Relaxed point defects in MgSnCu2Se4 (I-42m)

Each is one defect in a periodic cell, named by the atoms that it adds and removes. Nearby atoms may have rearranged, and its site needn't be the most stable one. Unless it was free, the lattice is the bulk crystal's, which may come from another functional.

One Se vacancy (Cu12Mg6Se23Sn6, charge -2), relaxed in r2SCAN:
47
Lattice="2.8996 -8.6987 -5.7115 2.8996 8.6987 -5.7115 8.6987 -2.8996 5.7115" pbc="T T T"
Cu 5.819 -2.949 -8.551
Cu 9.009 -0.295 -8.268
Cu 5.45 3.188 -8.235
Se 7.246 -1.448 -7.307
Se 4.287 1.422 -7.276
Se 4.408 -4.388 -7.233
Mg 2.939 -2.924 -5.768
Mg 8.661 -2.948 -5.733
Sn 5.813 0.015 -5.673
Mg 2.913 2.938 -5.699
Mg 8.68 2.873 -5.659
Mg 2.97 -8.634 -5.644
Sn 5.432 -6.168 -5.49
Se 7.158 -4.434 -4.35
Se 10.103 -1.483 -4.17
Se 13.132 -4.302 -4.105
Se 4.327 -1.465 -4.149
Se 7.242 1.473 -4.06
Se 4.368 4.344 -4.138
Cu 8.647 -5.76 -3.013
Cu 5.836 -2.961 -2.986
Cu 11.552 -2.925 -2.911
Cu 2.934 0.05 -2.87
Cu 8.719 -0.024 -2.839
Cu 5.774 2.945 -2.748
Se 7.097 -7.067 -1.696
Se 4.519 -4.545 -1.708
Se 10.34 -10.203 -1.572
Se 10.126 -4.398 -1.607
Se 7.224 -1.493 -1.598
Se 1.388 -1.283 -1.567
Se 10.183 1.456 -1.585
Se 7.298 4.41 -1.593
Se 4.307 1.491 -1.513
Sn 2.949 -2.938 -0.152
Sn 8.659 -8.675 -0.146
Mg 5.802 0.039 -0.058
Sn 8.718 -2.905 -0.043
Sn 8.736 2.936 0.003
Se 10.147 -7.173 1.534
Se 7.262 -4.338 1.528
Se 4.438 -1.444 1.526
Se 10.162 -1.441 1.512
Se 7.256 1.445 1.548
Cu 8.766 0.046 2.837
Cu 8.732 -5.732 2.887
Cu 5.891 -2.848 2.876

One Cu vacancy (Cu11Mg6Se24Sn6, charge -1), loosely relaxed in r2SCAN:
47
Lattice="2.8996 -8.6987 -5.7115 2.8996 8.6987 -5.7115 8.6987 -2.8996 5.7115" pbc="T T T"
Cu 5.795 -2.898 -8.576
Se 4.364 -4.352 -7.257
Se 7.251 -1.45 -7.28
Se 4.425 1.466 -7.314
Mg 2.946 2.86 -5.763
Mg 2.938 -8.652 -5.665
Sn 5.791 -5.827 -5.683
Mg 8.702 -2.9 -5.725
Sn 5.761 -0.006 -5.728
Se 7.248 -4.341 -4.157
Se 10.158 -1.454 -4.158
Se 7.25 1.441 -4.168
Se 4.35 4.367 -4.175
Se 4.325 -7.161 -4.117
Se 13.042 -4.336 -4.138
Se 4.357 -1.467 -4.131
Cu 5.749 -8.673 -2.93
Cu 8.676 -5.803 -2.851
Cu 2.895 -0.007 -2.852
Cu 8.706 0 -2.866
Cu 5.797 2.902 -2.891
Cu 5.785 -2.938 -2.791
Cu 11.618 -2.867 -2.797
Cu 8.691 5.812 -2.848
Se 7.224 -7.261 -1.573
Se 4.268 -4.361 -1.599
Se 10.149 -4.36 -1.554
Se 7.262 -1.457 -1.559
Se 4.357 1.452 -1.566
Se 10.165 1.452 -1.578
Se 7.254 4.331 -1.57
Se 10.136 -10.143 -1.537
Se 1.431 -1.439 -1.545
Mg 5.755 -5.753 -0.053
Sn 8.711 -8.651 0.02
Mg 11.564 -5.84 0.044
Sn 2.931 -2.912 -0.029
Sn 8.704 -2.907 0.011
Mg 5.801 -0.006 0.002
Sn 8.72 2.892 0.002
Se 10.162 -7.314 1.596
Se 7.235 -4.343 1.559
Se 4.336 -1.451 1.561
Se 10.157 -1.44 1.558
Se 7.256 1.451 1.572
Cu 8.74 -5.811 2.793
Cu 8.707 -0.006 2.882

One Sn vacancy (Cu12Mg6Se24Sn5, charge -4), relaxed in r2SCAN:
47
Lattice="2.8996 -8.6987 -5.7115 2.8996 8.6987 -5.7115 8.6987 -2.8996 5.7115" pbc="T T T"
Mg 5.799 0.002 -11.299
Cu 5.909 -2.84 -8.492
Cu 8.661 -0.105 -8.508
Cu 5.676 2.894 -8.469
Se 4.355 -4.33 -7.285
Se 7.166 -1.346 -7.194
Se 4.457 1.355 -7.184
Mg 8.586 -2.78 -5.828
Mg 3.031 2.776 -5.806
Sn 5.797 -5.81 -5.718
Mg 3.015 -2.765 -5.663
Sn 11.588 0.029 -5.682
Sn 5.815 5.751 -5.705
Mg 8.572 2.755 -5.626
Se 7.24 -4.327 -4.171
Se 4.418 -1.364 -4.234
Se 10.123 -1.442 -4.175
Se 7.144 1.329 -4.248
Se 4.339 4.34 -4.153
Se 4.361 -7.204 -4.082
Se 13.017 -4.356 -4.063
Cu 5.909 2.858 -2.975
Cu 8.684 -5.782 -2.873
Cu 5.693 -2.845 -2.938
Cu 2.949 -0.102 -2.912
Cu 8.645 0.092 -2.937
Cu 8.701 5.782 -2.851
Cu 11.641 -2.755 -2.793
Cu 11.611 2.886 -2.826
Se 7.252 -7.252 -1.582
Se 4.374 -4.367 -1.554
Se 10.152 -4.333 -1.582
Se 7.277 -1.48 -1.628
Se 4.337 1.476 -1.63
Se 10.166 -10.161 -1.525
Se 1.431 -1.431 -1.49
Se 10.174 1.401 -1.536
Se 7.22 4.358 -1.546
Mg 5.812 0.001 -0.123
Sn 8.692 -2.907 0.002
Sn 8.74 2.924 -0.026
Se 10.187 -7.193 1.521
Se 4.393 -1.43 1.509
Se 7.238 1.444 1.509
Se 7.23 -4.398 1.552
Se 10.158 -1.46 1.567
Cu 8.712 0.001 2.847

One Sn vacancy (Cu12Mg6Se24Sn5, charge -3, atomic moments summing to 0.8 μB), relaxed in r2SCAN:
47
Lattice="2.8996 -8.6987 -5.7115 2.8996 8.6987 -5.7115 8.6987 -2.8996 5.7115" pbc="T T T"
Mg 5.797 0.005 -11.317
Cu 5.904 -2.844 -8.518
Cu 8.651 -0.096 -8.524
Cu 5.688 2.895 -8.485
Se 4.352 -4.333 -7.287
Se 7.161 -1.355 -7.229
Se 4.455 1.362 -7.218
Mg 8.575 -2.77 -5.786
Mg 3.031 2.765 -5.77
Sn 5.811 -5.799 -5.734
Mg 3.019 -2.77 -5.654
Sn 5.81 5.766 -5.701
Mg 8.585 2.775 -5.62
Se 4.439 -1.34 -4.263
Se 7.147 1.325 -4.265
Se 7.229 -4.325 -4.16
Se 10.128 -1.428 -4.15
Se 4.369 -7.194 -4.11
Se 13.004 -4.37 -4.097
Se 4.363 4.33 -4.13
Cu 5.941 2.849 -2.955
Cu 8.678 -5.783 -2.875
Cu 5.67 -2.84 -2.945
Cu 2.958 -0.118 -2.913
Cu 8.638 0.102 -2.93
Cu 8.706 5.777 -2.851
Cu 11.644 -2.767 -2.796
Cu 11.609 2.884 -2.825
Se 7.249 -7.251 -1.574
Se 10.149 -4.341 -1.577
Se 7.266 -1.485 -1.623
Se 4.34 1.468 -1.63
Se 10.16 -10.156 -1.528
Se 4.366 -4.356 -1.547
Se 1.434 -1.435 -1.496
Se 10.181 1.399 -1.529
Se 7.219 4.372 -1.531
Mg 5.804 -0.004 -0.109
Sn 8.692 -8.667 0.024
Sn 8.692 -2.905 -0.002
Sn 8.721 2.905 -0.028
Se 10.185 -7.2 1.534
Se 4.384 -1.434 1.53
Se 7.233 1.441 1.52
Se 7.242 -4.388 1.558
Se 10.158 -1.474 1.574
Cu 8.712 -0.004 2.844

One interstitial Se atom (Cu12Mg6Se25Sn6, charge -2), loosely relaxed in r2SCAN:
49
Lattice="2.8996 -8.6987 -5.7115 2.8996 8.6987 -5.7115 8.6987 -2.8996 5.7115" pbc="T T T"
Cu 5.784 2.873 -8.554
Cu 5.88 -2.978 -8.512
Se 4.417 -4.451 -7.291
Se 7.276 -1.388 -7.305
Se 4.296 1.572 -7.166
Mg 8.696 -2.934 -5.903
Mg 2.951 -2.95 -5.807
Sn 5.774 0.024 -5.754
Sn 5.862 -5.867 -5.701
Sn 5.831 5.799 -5.672
Mg 8.67 2.884 -5.579
Mg 2.996 8.592 -5.623
Sn 10.819 -5.044 -4.877
Se 10.226 -1.614 -4.271
Se 7.224 -4.308 -4.192
Se 4.367 -1.504 -4.205
Se 4.338 4.319 -4.183
Se 4.393 -7.244 -4.115
Se 7.215 1.367 -4.106
Se 13.247 -4.313 -4.009
Se 9.836 -7.709 -3.594
Cu 8.743 -0.197 -3.076
Cu 5.908 -8.688 -2.869
Cu 8.677 -5.731 -2.901
Cu 2.982 -0.058 -2.871
Cu 5.732 -2.969 -2.836
Cu 11.737 -2.859 -2.788
Cu 5.819 2.904 -2.842
Se 10.291 1.301 -1.997
Se 7.262 4.444 -1.76
Se 7.304 -1.579 -1.678
Se 10.184 -4.339 -1.568
Se 1.512 -1.474 -1.577
Se 4.423 1.413 -1.569
Se 7.209 -7.21 -1.45
Se 4.351 -4.408 -1.512
Se 10.153 -10.375 -1.418
Mg 6.141 0.111 -0.104
Sn 8.735 -8.746 -0.025
Sn 8.746 -2.902 0.009
Mg 11.365 0.168 -0.011
Se 8.678 1.314 -0.005
Se 4.432 -1.324 1.406
Se 10.223 -7.265 1.492
Se 7.27 -4.295 1.574
Se 10.206 -1.516 1.619
Cu 5.769 -2.789 2.716
Cu 8.798 -5.74 2.751
Cu 8.762 -0.267 3.105

One interstitial Se atom (Cu12Mg6Se25Sn6, charge -1, atomic moments summing to 0.8 μB), loosely relaxed in r2SCAN:
49
Lattice="2.8996 -8.6987 -5.7115 2.8996 8.6987 -5.7115 8.6987 -2.8996 5.7115" pbc="T T T"
Mg 5.831 -0.094 -11.323
Cu 5.871 -2.964 -8.507
Cu 5.791 2.862 -8.55
Se 4.434 -4.442 -7.261
Se 7.231 -1.344 -7.321
Se 4.29 1.575 -7.17
Mg 8.612 -2.882 -5.884
Mg 2.962 -2.945 -5.774
Sn 5.858 -5.886 -5.688
Sn 5.746 0.043 -5.733
Mg 8.671 2.889 -5.597
Sn 10.862 -5.177 -4.962
Se 10.231 -1.647 -4.302
Se 7.228 -4.318 -4.184
Se 4.374 -1.503 -4.179
Se 4.34 4.339 -4.174
Se 4.376 -7.259 -4.115
Se 7.219 1.38 -4.11
Se 13.159 -4.336 -3.984
Se 9.934 -7.602 -3.629
Cu 8.73 -0.235 -3.137
Cu 5.918 -8.677 -2.872
Cu 8.741 -5.68 -2.907
Cu 5.745 -2.974 -2.829
Cu 11.699 -2.863 -2.754
Cu 2.982 -0.069 -2.842
Cu 5.791 2.893 -2.849
Se 10.358 1.245 -2.1
Se 7.297 -1.57 -1.672
Se 7.181 4.441 -1.7
Se 7.223 -7.193 -1.474
Se 4.344 -4.401 -1.517
Se 10.188 -4.321 -1.515
Se 1.488 -1.457 -1.541
Se 4.424 1.396 -1.546
Se 10.156 -10.315 -1.448
Se 8.807 1.275 -0.177
Mg 6.115 0.079 -0.065
Sn 8.72 -8.727 -0.024
Sn 2.933 -2.895 0.031
Sn 8.721 -2.884 0.028
Mg 11.385 0.167 -0.015
Se 10.229 -7.28 1.496
Se 4.428 -1.368 1.456
Se 7.266 -4.306 1.588
Se 10.223 -1.521 1.619
Cu 8.837 -5.72 2.734
Cu 5.765 -2.835 2.796
Cu 8.797 -0.242 3.077

One interstitial Mg atom (Cu12Mg7Se24Sn6, charge +1, atomic moments summing to 0.7 μB), loosely relaxed in r2SCAN:
49
Lattice="2.8996 -8.6987 -5.7115 2.8996 8.6987 -5.7115 8.6987 -2.8996 5.7115" pbc="T T T"
Cu 5.808 -2.86 -8.538
Se 4.359 -4.327 -7.304
Se 7.258 -1.426 -7.265
Se 4.404 1.44 -7.289
Sn 5.788 -5.76 -5.728
Mg 2.922 -2.948 -5.718
Mg 8.679 -2.849 -5.675
Sn 5.791 -0.029 -5.69
Mg 3.13 2.891 -5.653
Mg 8.655 2.852 -5.709
Se 4.364 -7.21 -4.156
Se 4.308 -1.448 -4.154
Se 7.259 -4.348 -4.146
Se 13.139 -4.281 -4.143
Se 10.167 -1.433 -4.12
Se 7.223 1.436 -4.135
Se 4.399 4.433 -4.108
Cu 5.776 -8.669 -2.86
Cu 5.736 -2.935 -2.939
Cu 11.648 -2.878 -2.879
Cu 8.679 -0.002 -2.856
Cu 5.824 2.927 -2.889
Cu 2.93 -5.785 -2.841
Cu 8.642 -5.794 -2.813
Cu 2.926 -0.038 -2.788
Cu 8.675 5.827 -2.835
Se 10.322 -4.511 -1.725
Se 10.141 -10.122 -1.591
Se 7.24 -7.257 -1.566
Se 4.362 -4.339 -1.557
Se 1.434 -1.459 -1.57
Se 7.157 -1.424 -1.553
Se 4.31 1.525 -1.625
Se 7.193 4.407 -1.568
Se 10.151 1.439 -1.454
Mg 5.576 0.019 -0.068
Sn 8.707 -8.682 0.005
Sn 8.676 -3.269 -0.028
Sn 2.931 -2.866 -0.009
Mg 8.688 -0.11 -0.011
Mg 0.044 0.072 -0.045
Sn 8.721 3.123 -0.002
Se 7.259 1.462 1.442
Se 10.198 -1.446 1.514
Se 10.165 -7.264 1.581
Se 4.329 -1.425 1.595
Se 7.083 -4.51 1.72
Cu 8.748 -5.805 2.808
Cu 8.725 0.006 2.845

One interstitial Sn atom (Cu12Mg6Se24Sn7, charge +2), loosely relaxed in r2SCAN:
49
Lattice="2.8996 -8.6987 -5.7115 2.8996 8.6987 -5.7115 8.6987 -2.8996 5.7115" pbc="T T T"
Mg 6.053 -0.082 -11.239
Cu 5.796 -2.9 -8.595
Cu 8.805 -0.044 -8.49
Cu 5.814 2.817 -8.535
Se 4.342 -4.339 -7.287
Se 7.27 -1.48 -7.282
Se 4.346 1.419 -7.256
Sn 5.593 5.619 -5.905
Sn 5.806 -5.787 -5.739
Mg 2.926 -2.905 -5.71
Mg 8.702 -2.925 -5.705
Sn 5.81 -0.022 -5.72
Mg 8.521 3.053 -5.511
Sn 11.615 -0.006 -5.326
Se 7.268 -4.4 -4.153
Se 4.361 -1.456 -4.158
Se 4.254 4.293 -4.176
Se 4.486 -7.224 -4.06
Se 13.098 -4.276 -4.102
Se 7.208 1.411 -4.097
Se 10.09 -1.519 -4.007
Sn 8.717 -8.664 -2.988
Cu 2.902 0.025 -2.952
Cu 5.794 -2.949 -2.932
Cu 5.803 2.954 -2.91
Cu 8.693 -5.873 -2.843
Cu 11.59 -2.944 -2.776
Cu 8.656 -0.003 -2.814
Se 1.431 -1.395 -1.653
Se 4.291 1.525 -1.678
Se 7.253 4.44 -1.662
Se 4.365 -4.39 -1.615
Se 7.255 -1.544 -1.636
Se 10.179 1.444 -1.647
Se 10.129 -4.416 -1.544
Se 10.223 -10.173 -1.27
Se 7.203 -7.207 -1.243
Mg 5.803 0.036 -0.318
Sn 8.915 3.124 -0.198
Sn 8.675 -2.933 -0.017
Mg 11.513 -0.068 -0.016
Se 4.196 -1.545 1.254
Se 7.397 1.623 1.254
Se 7.218 -4.269 1.615
Se 10.051 -1.463 1.569
Se 10.239 -7.205 1.687
Cu 8.682 -5.755 2.832
Cu 5.785 -2.733 2.843
Cu 8.639 0.048 2.862

Se in place of one Cu atom (Cu11Mg6Se25Sn6, charge +3), loosely relaxed in r2SCAN:
48
Lattice="2.8996 -8.6987 -5.7115 2.8996 8.6987 -5.7115 8.6987 -2.8996 5.7115" pbc="T T T"
Cu 5.742 -2.925 -8.606
Cu 8.843 -0.173 -8.544
Se 6.34 2.49 -8.025
Se 4.311 -4.354 -7.298
Se 7.221 -1.474 -7.32
Se 4.167 1.267 -7.196
Sn 5.833 -5.738 -5.778
Mg 8.704 -2.868 -5.742
Sn 5.815 -0.06 -5.699
Mg 8.721 2.842 -5.696
Sn 5.741 5.863 -5.69
Se 4.618 -7.487 -4.268
Se 7.266 -4.336 -4.165
Se 4.309 -1.458 -4.162
Se 10.111 -1.387 -4.172
Se 7.201 1.457 -4.153
Se 4.339 4.356 -4.164
Se 13.002 -4.351 -4.14
Cu 5.91 -2.765 -2.973
Cu 8.656 -5.811 -2.854
Cu 11.453 -2.936 -2.933
Cu 2.874 0.008 -2.874
Cu 8.684 0.068 -2.872
Cu 5.786 2.915 -2.874
Cu 8.709 5.786 -2.799
Se 7.228 -7.276 -1.597
Se 10.082 -4.324 -1.594
Se 1.425 -1.426 -1.585
Se 7.283 -1.405 -1.574
Se 4.33 1.471 -1.614
Se 10.114 1.505 -1.573
Se 7.233 4.341 -1.57
Se 10.11 -10.107 -1.532
Se 4.608 -4.095 -1.436
Sn 8.686 -8.627 0.014
Mg 11.53 -5.792 -0.028
Sn 8.669 -2.887 0.006
Mg 5.794 0.036 -0.04
Mg 11.529 0.05 -0.001
Sn 8.652 2.899 0.008
Mg 11.518 5.785 -0.027
Se 10.035 -7.143 1.529
Se 4.447 -1.508 1.542
Se 7.215 -4.318 1.58
Se 10.125 -1.436 1.573
Se 7.22 1.456 1.581
Cu 8.644 -5.755 2.825
Cu 8.661 -0.013 2.846

Se in place of one Cu atom (Cu11Mg6Se25Sn6, charge +1), loosely relaxed in r2SCAN:
48
Lattice="2.8996 -8.6987 -5.7115 2.8996 8.6987 -5.7115 8.6987 -2.8996 5.7115" pbc="T T T"
Cu 5.761 -2.911 -8.605
Cu 8.807 -0.151 -8.541
Se 6.355 2.521 -7.946
Se 4.291 -4.322 -7.315
Se 7.216 -1.476 -7.311
Se 4.194 1.271 -7.209
Sn 5.792 -5.711 -5.768
Mg 8.702 -2.888 -5.745
Sn 5.806 -0.081 -5.656
Mg 8.685 2.834 -5.665
Sn 5.736 5.891 -5.669
Se 4.538 -7.445 -4.238
Se 13.011 -4.362 -4.172
Se 7.26 -4.341 -4.164
Se 10.106 -1.395 -4.192
Se 4.337 4.351 -4.165
Se 4.281 -1.476 -4.148
Se 7.178 1.454 -4.108
Cu 11.488 -2.928 -2.976
Cu 5.931 -2.754 -2.984
Cu 2.871 0.007 -2.872
Cu 8.713 0.074 -2.863
Cu 8.665 -5.819 -2.848
Cu 5.754 2.913 -2.829
Cu 8.739 5.747 -2.84
Se 10.112 -10.115 -1.587
Se 7.204 -7.252 -1.586
Se 10.09 -4.316 -1.606
Se 1.422 -1.421 -1.582
Se 7.273 -1.368 -1.565
Se 4.287 1.471 -1.574
Se 10.163 1.498 -1.59
Se 7.236 4.344 -1.583
Se 4.632 -4.053 -1.392
Mg 11.492 5.796 -0.052
Sn 8.684 -8.642 -0.017
Mg 11.501 -5.79 -0.035
Sn 8.656 -2.884 -0.005
Mg 5.767 0.041 -0.019
Mg 11.53 0.039 0.004
Sn 8.661 2.882 -0.024
Se 10.116 -7.246 1.511
Se 7.263 -4.362 1.573
Se 4.426 -1.496 1.568
Se 10.12 -1.447 1.554
Se 7.22 1.46 1.56
Cu 8.745 -5.787 2.791
Cu 8.678 0.006 2.822

Se in place of one Mg atom (Cu12Mg5Se25Sn6, charge +2), loosely relaxed in r2SCAN:
48
Lattice="2.8996 -8.6987 -5.7115 2.8996 8.6987 -5.7115 8.6987 -2.8996 5.7115" pbc="T T T"
Se 5.802 -0.024 -11.393
Cu 5.808 -2.918 -8.514
Cu 8.692 0.015 -8.526
Cu 5.766 2.897 -8.514
Se 4.319 -4.366 -7.287
Se 7.231 -1.44 -7.24
Se 4.335 1.432 -7.247
Sn 5.798 -5.803 -5.754
Mg 8.68 -2.922 -5.701
Sn 5.798 0.014 -5.674
Sn 11.575 -0.012 -5.701
Sn 5.807 5.767 -5.673
Se 7.204 -4.385 -4.14
Se 4.369 -1.472 -4.138
Se 10.145 -1.461 -4.141
Se 7.255 1.456 -4.135
Se 4.346 4.35 -4.121
Se 4.328 -7.236 -4.025
Se 13.019 -4.388 -3.983
Cu 8.668 -5.792 -2.874
Cu 2.907 -0.031 -2.894
Cu 8.707 0.003 -2.863
Cu 5.806 2.889 -2.851
Cu 5.831 -2.912 -2.84
Cu 11.569 -2.906 -2.819
Se 10.121 -10.08 -1.717
Se 1.498 -1.514 -1.693
Se 7.263 -7.249 -1.576
Se 10.12 -4.366 -1.573
Se 4.342 -4.336 -1.582
Se 7.263 -1.447 -1.578
Se 4.338 1.432 -1.581
Se 10.164 1.457 -1.585
Se 7.255 4.36 -1.574
Mg 5.794 -5.798 -0.006
Mg 11.601 -5.779 -0.012
Sn 8.699 -2.884 -0.022
Mg 5.826 0.01 -0.017
Mg 11.596 0.013 -0.002
Sn 8.715 2.901 -0.046
Se 10.166 -7.27 1.539
Se 7.255 -4.327 1.545
Se 10.159 -1.463 1.543
Se 4.328 -1.411 1.561
Se 7.258 1.498 1.555
Cu 8.714 -5.815 2.788
Cu 5.772 -2.863 2.825
Cu 8.707 0.014 2.766

Se in place of one Mg atom (Cu12Mg5Se25Sn6, charge -2), loosely relaxed in r2SCAN:
48
Lattice="2.8996 -8.6987 -5.7115 2.8996 8.6987 -5.7115 8.6987 -2.8996 5.7115" pbc="T T T"
Cu 6.004 -2.952 -8.413
Se 4.378 1.468 -7.267
Se 4.43 -4.384 -7.241
Se 7.374 -1.4 -7.216
Se 13.141 -2.896 -5.779
Sn 11.757 -0.374 -5.751
Sn 5.792 -0.026 -5.714
Mg 8.742 2.801 -5.733
Sn 5.766 -5.913 -5.633
Mg 8.702 -2.92 -5.631
Se 4.335 -7.378 -4.231
Se 4.351 -1.501 -4.161
Se 4.344 4.378 -4.237
Se 7.27 -4.428 -4.129
Se 7.207 1.446 -4.138
Se 10.075 -1.458 -4.011
Se 12.986 -4.492 -3.64
Cu 5.856 -8.585 -2.879
Cu 3.017 -5.887 -2.932
Cu 5.802 -2.965 -2.875
Cu 5.735 2.917 -2.91
Cu 8.698 -5.936 -2.84
Cu 2.9 -0.079 -2.835
Cu 8.634 0.044 -2.776
Cu 11.465 -2.897 -2.662
Se 7.122 4.414 -1.654
Se 4.391 -4.442 -1.569
Se 1.405 -1.485 -1.644
Se 4.331 1.447 -1.585
Se 10.098 1.559 -1.559
Se 7.33 -7.369 -1.46
Se 10.052 -4.421 -1.466
Se 7.208 -1.476 -1.537
Sn 2.872 -2.88 -0.168
Mg 11.566 0.058 -0.082
Mg 11.581 -5.892 0.007
Mg 5.826 0.074 0.004
Sn 8.843 3.286 -0.021
Sn 8.646 -2.919 0.054
Se 4.255 -1.407 1.417
Se 7.331 1.595 1.41
Se 10.165 -7.413 1.511
Se 10.233 -1.481 1.494
Se 7.217 -4.405 1.576
Cu 8.86 0.17 2.618
Cu 5.619 -2.91 2.658
Cu 8.784 -5.897 2.779
Se 7.166 -1.251 3.54

Se in place of one Mg atom (Cu12Mg5Se25Sn6, charge -4), relaxed in r2SCAN:
48
Lattice="2.8996 -8.6987 -5.7115 2.8996 8.6987 -5.7115 8.6987 -2.8996 5.7115" pbc="T T T"
Cu 5.642 -3.058 -8.606
Cu 8.999 -0.413 -8.21
Se 7.482 1.475 -8.19
Se 4.086 1.492 -7.253
Se 4.351 -4.537 -7.226
Se 7.286 -1.823 -7.244
Sn 5.999 0.163 -6.08
Mg 3.025 -2.942 -5.75
Mg 8.711 -3.068 -5.557
Sn 5.583 -6.332 -5.524
Se 2.684 -7.145 -4.823
Se 4.483 -1.325 -4.399
Se 7.314 1.506 -4.281
Se 7.187 -4.499 -4.154
Se 13.048 -4.417 -4.197
Se 10.183 -1.451 -4.179
Se 4.363 4.384 -4.243
Cu 5.786 -2.867 -3.057
Cu 2.858 -5.638 -2.968
Cu 2.967 -0.064 -2.956
Cu 5.856 2.931 -2.962
Cu 8.624 5.672 -3.04
Cu 8.636 -5.913 -2.861
Cu 11.568 -3.029 -2.914
Cu 8.716 0.059 -2.937
Se 4.435 1.452 -1.752
Se 7.289 -1.475 -1.682
Se 10.146 -4.465 -1.586
Se 4.22 -4.099 -1.617
Se 10.145 1.523 -1.608
Se 7.242 4.326 -1.566
Se 1.285 -1.09 -1.54
Se 7.571 -7.511 -1.405
Mg 5.73 -5.939 -0.435
Mg 5.777 -0.001 -0.204
Sn 8.706 -2.949 -0.09
Sn 2.682 -2.662 -0.148
Mg 11.491 0.053 0.032
Sn 8.684 2.872 0.042
Sn 9.144 -8.96 0.114
Se 7.115 -4.441 1.301
Se 4.367 -1.457 1.436
Se 10.097 -1.49 1.524
Se 7.177 1.346 1.477
Se 10.082 -6.951 1.632
Cu 8.65 -5.499 2.877
Cu 8.616 -0.037 2.861
Se 7.228 -1.67 3.88

Se in place of one Mg atom (Cu12Mg5Se25Sn6, charge -1, atomic moments summing to 0.8 μB), loosely relaxed in r2SCAN:
48
Lattice="2.8996 -8.6987 -5.7115 2.8996 8.6987 -5.7115 8.6987 -2.8996 5.7115" pbc="T T T"
Cu 5.858 -2.911 -8.556
Se 7.277 -1.454 -7.252
Se 4.37 1.4 -7.305
Se 4.409 -4.345 -7.236
Se 13.28 -2.499 -5.963
Mg 2.882 -2.967 -5.669
Mg 8.676 -2.925 -5.663
Sn 11.715 -0.267 -5.708
Sn 5.778 -0.04 -5.7
Mg 8.703 2.839 -5.682
Sn 5.765 -5.896 -5.648
Se 4.344 -7.379 -4.196
Se 4.343 4.345 -4.202
Se 7.256 -4.422 -4.134
Se 4.356 -1.501 -4.122
Se 10.067 -1.483 -4.055
Se 7.194 1.433 -4.117
Se 12.994 -4.394 -3.982
Cu 5.837 -8.66 -2.854
Cu 3.019 -5.902 -2.908
Cu 5.767 2.928 -2.856
Cu 8.625 -5.903 -2.79
Cu 5.808 -2.971 -2.849
Cu 11.488 -2.963 -2.772
Cu 2.908 -0.102 -2.775
Cu 8.634 0.001 -2.81
Se 4.373 -4.428 -1.552
Se 4.345 1.444 -1.557
Se 10.12 1.477 -1.586
Se 7.226 4.384 -1.584
Se 10.085 -4.434 -1.495
Se 1.387 -1.453 -1.545
Se 7.222 -1.49 -1.524
Se 7.246 -7.332 -1.448
Sn 2.845 -2.901 -0.127
Mg 11.622 0.009 -0.09
Sn 8.691 -2.922 0.04
Mg 5.786 0.002 0.017
Sn 8.739 2.989 -0.006
Se 4.264 -1.477 1.488
Se 10.279 -1.504 1.504
Se 7.267 1.533 1.49
Se 10.173 -7.38 1.564
Se 7.276 -4.406 1.589
Cu 8.981 0.178 2.581
Cu 8.818 -5.861 2.831
Cu 5.76 -2.927 2.751
Se 7.101 -1.026 3.441

Se in place of one Mg atom (Cu12Mg5Se25Sn6, charge -5, atomic moments summing to 0.8 μB), loosely relaxed in r2SCAN:
48
Lattice="2.8996 -8.6987 -5.7115 2.8996 8.6987 -5.7115 8.6987 -2.8996 5.7115" pbc="T T T"
Cu 5.626 -3.08 -8.598
Cu 9.019 -0.428 -8.16
Se 7.567 1.492 -8.087
Se 4.329 -4.554 -7.203
Se 7.274 -1.841 -7.232
Se 4.104 1.501 -7.242
Sn 6.046 0.194 -6.105
Mg 3.017 -2.94 -5.714
Sn 5.528 -6.357 -5.467
Mg 8.713 -3.068 -5.54
Se 2.736 -7.142 -4.741
Se 4.506 -1.304 -4.414
Se 7.319 1.503 -4.255
Se 4.35 4.38 -4.262
Se 13.041 -4.42 -4.191
Se 10.216 -1.454 -4.222
Se 7.178 -4.498 -4.132
Cu 5.784 -2.838 -3.048
Cu 8.753 0.048 -2.966
Cu 5.836 2.914 -2.958
Cu 2.839 -5.623 -2.92
Cu 11.569 -3.004 -2.911
Cu 2.961 -0.08 -2.948
Cu 8.621 -5.933 -2.837
Se 7.308 -1.452 -1.675
Se 4.401 1.454 -1.734
Se 10.155 -4.455 -1.582
Se 4.238 -4.076 -1.586
Se 1.23 -1.057 -1.55
Se 10.146 1.534 -1.606
Se 7.227 4.339 -1.591
Se 7.619 -7.546 -1.365
Mg 5.779 -5.949 -0.408
Sn 2.643 -2.646 -0.189
Mg 5.761 0.003 -0.198
Sn 8.707 -2.947 -0.088
Sn 9.263 -9.029 0.031
Mg 11.484 0.054 0.025
Sn 8.672 2.894 0.026
Se 7.115 -4.449 1.282
Se 4.296 -1.436 1.398
Se 10.104 -1.487 1.512
Se 7.184 1.364 1.462
Se 10.086 -6.937 1.628
Cu 5.652 -3.046 2.553
Cu 8.648 -5.5 2.867
Cu 8.605 -0.045 2.859
Se 7.167 -1.715 3.721
